Relaxed structures from a DFT study of these cases:
- MoCl5 adsorbed on a full inhibitor layer of pinacolborane (bound by HBpin + H* → BC6H12O2* + H2; 1.7 per nm²) on amorphous Si3N4 with 4.3 NH2 and 4.3 NH per nm²
- the reaction N-H* + MoCl5 → N-MoCl4* + HCl at a full inhibitor layer of pinacolborane (bound by HBpin + H* → BC6H12O2* + H2; 1.7 per nm²) on amorphous Si3N4 with 4.3 NH2 and 4.3 NH per nm²
- the reaction N-[C6H12BO2]* + MoCl5 → N-MoCl4* + [C6H12BO2]Cl at a full inhibitor layer of pinacolborane (bound by HBpin + H* → BC6H12O2* + H2; 1.7 per nm²) on amorphous Si3N4 with 4.3 NH2 and 4.3 NH per nm²
- MoCl5 adsorbed on a full inhibitor layer of pinacolborane (bound by HBpin + H* → BC6H12O2* + H2; 1.7 per nm²), less one molecule per cell, on amorphous Si3N4 with 4.3 NH2 and 4.3 NH per nm²
- the reaction N-H* + MoCl5 → N-MoCl4* + HCl at a full inhibitor layer of pinacolborane (bound by HBpin + H* → BC6H12O2* + H2; 1.7 per nm²), less one molecule per cell, on amorphous Si3N4 with 4.3 NH2 and 4.3 NH per nm²
- the reaction N-[C6H12BO2]* + MoCl5 → N-MoCl4* + [C6H12BO2]Cl at a full inhibitor layer of pinacolborane (bound by HBpin + H* → BC6H12O2* + H2; 1.7 per nm²), less one molecule per cell, on amorphous Si3N4 with 4.3 NH2 and 4.3 NH per nm²

They can include metastable forms and reference structures, such as a clean host or a free molecule. Learned potentials proposed many of the starting structures, and made any amorphous part.

A slab (Cl4H27MoN46Si31, net moment 1 μB), relaxed in r2SCAN+rVV10 with the first 39 atoms held:
109
Lattice="10.7284 0 0 0.5929 10.8538 0 0 0 27.5" pbc="T T F"
H 2.188 4.547 6
H 5.754 2.33 6.18
H 10.494 4.261 6.169
H 3.997 7.335 6.398
H 6.981 8.052 6.417
H 3.483 2.948 6.589
H 6.258 10.457 6.727
H 5.228 4.859 6.786
Si 1.007 4.577 6.898
H 1.956 8.568 7.009
H 10.335 1.802 7.178
N 3.734 6.919 7.282
Si 5.192 1.868 7.478
N 3.711 2.662 7.536
N 8.811 6.255 7.483
H 2.967 10.382 7.474
N 5.474 0.144 7.553
H 8.732 0.884 7.605
H 11.187 8.916 7.608
N 0.959 6.191 7.706
Si 7.428 7.49 7.714
N 8.138 0.096 7.828
Si 4.791 5.75 7.882
Si 2.231 7.385 7.867
N 10.335 8.554 8.019
N 1.193 3.546 8.275
Si 10.277 6.88 8.401
N 3.258 10.443 8.433
Si 10.619 2.415 8.501
N 6.178 6.616 8.522
Si 6.697 0.455 8.707
N 6.376 2.136 8.839
Si 2.889 3.427 8.774
Si 9.291 9.658 8.783
Si 8.696 4.95 8.914
N 7.897 8.588 8.904
N 9.094 3.269 8.985
N 3.942 4.813 9.137
N 2.371 7.853 9.543
Si 2.259 0.79 9.621
N 0.537 1.139 9.563
Si 3.491 9.256 9.622
Si 7.493 3.031 9.844
N 9.801 5.966 9.793
N 7.273 4.743 9.885
N 3.084 2.249 9.987
N 4.982 8.627 9.996
Si 6.64 8.919 10.04
Si 6.425 6.2 10.22
N 7.097 10.534 10.341
N 9.638 10.519 10.316
Si 3.919 5.089 10.824
N 3.406 10.539 10.821
Si 10.501 0.301 10.894
Si 1.973 7.043 11.083
N 7.018 7.6 11.116
N 2.285 5.335 11.249
N 5.009 6.279 11.242
N 7.78 2.468 11.463
Si 10.026 5.73 11.458
Si 8.408 10.349 11.514
Si 3.648 2.444 11.617
N 4.626 3.788 11.6
Si 4.726 7.939 11.617
N 0.949 9.693 11.602
N 0.388 7.055 11.749
N 10.527 4.112 11.841
N 3.031 7.981 12.122
N 4.74 1.27 12.234
N 10.457 1.352 12.277
Si 9.42 2.784 12.299
Si 10.612 8.567 12.32
Si 4.388 10.713 12.275
Si 1.473 4.256 12.406
N 8.962 8.863 12.353
N 2.206 2.674 12.545
H 5.07 4.006 12.489
N 8.699 6.016 12.496
Si 6.447 1.781 12.558
Si 7.908 7.511 12.569
N 5.241 9.275 12.6
Si 2.203 9.39 12.733
N 7.35 0.373 12.892
Si 1.252 1.412 13.237
H 8.656 5.393 13.296
N 2.925 10.832 13.313
H 5.786 9.115 13.445
N 6.186 2.885 13.83
H 8.03 10.761 13.786
N 9 3.211 13.924
N 1.662 4.968 13.929
N 0.91 8.739 13.865
N 7.058 7.697 14.049
H 1.642 5.962 14.087
H 6.937 3.454 14.191
H 9.826 3.527 14.423
H 6.48 6.936 14.383
H 8.607 2.454 14.475
H 5.43 2.735 14.479
N 0.777 1.882 14.814
H 1.475 4.458 14.778
H 7.627 8.041 14.816
H 10.721 1.372 15.207
H 1.528 1.828 15.493
Mo 0.581 8.594 15.623
Cl 9.373 9.969 15.776
Cl 9.893 6.806 15.945
Cl 2.335 7.205 16.257
Cl 1.61 10.178 16.93
